Relaxed crystal structures

NaCa2N (R-3m), relaxed in r2SCAN:
{"group": "R-3m", "cell": {"a": 3.602, "c": 28.896}, "sites": [["Ca", "6c", 0, 0, 0.2097], ["Na", "3a", 0, 0, 0], ["N", "3b", 0, 0, 0.5]]}

Ca2MgN (P63/mmc), relaxed in r2SCAN:
{"group": "P6_3/mmc", "cell": {"a": 3.521, "c": 17.889}, "sites": [["Ca", "4f", "1/3", "2/3", 0.5703], ["Mg", "2c", "1/3", "2/3", 0.25], ["N", "2a", 0, 0, 0]]}

NaCa2N (P63/mmc), relaxed in r2SCAN:
{"group": "P6_3/mmc", "cell": {"a": 3.602, "c": 19.25}, "sites": [["Ca", "4f", "1/3", "2/3", 0.5646], ["Na", "2c", "1/3", "2/3", 0.25], ["N", "2a", 0, 0, 0]]}

NaCa2N (P-3m1), relaxed in r2SCAN:
{"group": "P-3m1", "cell": {"a": 3.605, "c": 9.586}, "sites": [["Ca", "2d", "1/3", "2/3", 0.1296], ["Na", "1b", 0, 0, 0.5], ["N", "1a", 0, 0, 0]]}

LiCa2N (P-3m1), relaxed in r2SCAN:
{"group": "P-3m1", "cell": {"a": 3.563, "c": 8.972}, "sites": [["Ca", "2d", "1/3", "2/3", 0.1394], ["Li", "1b", 0, 0, 0.5], ["N", "1a", 0, 0, 0]]}
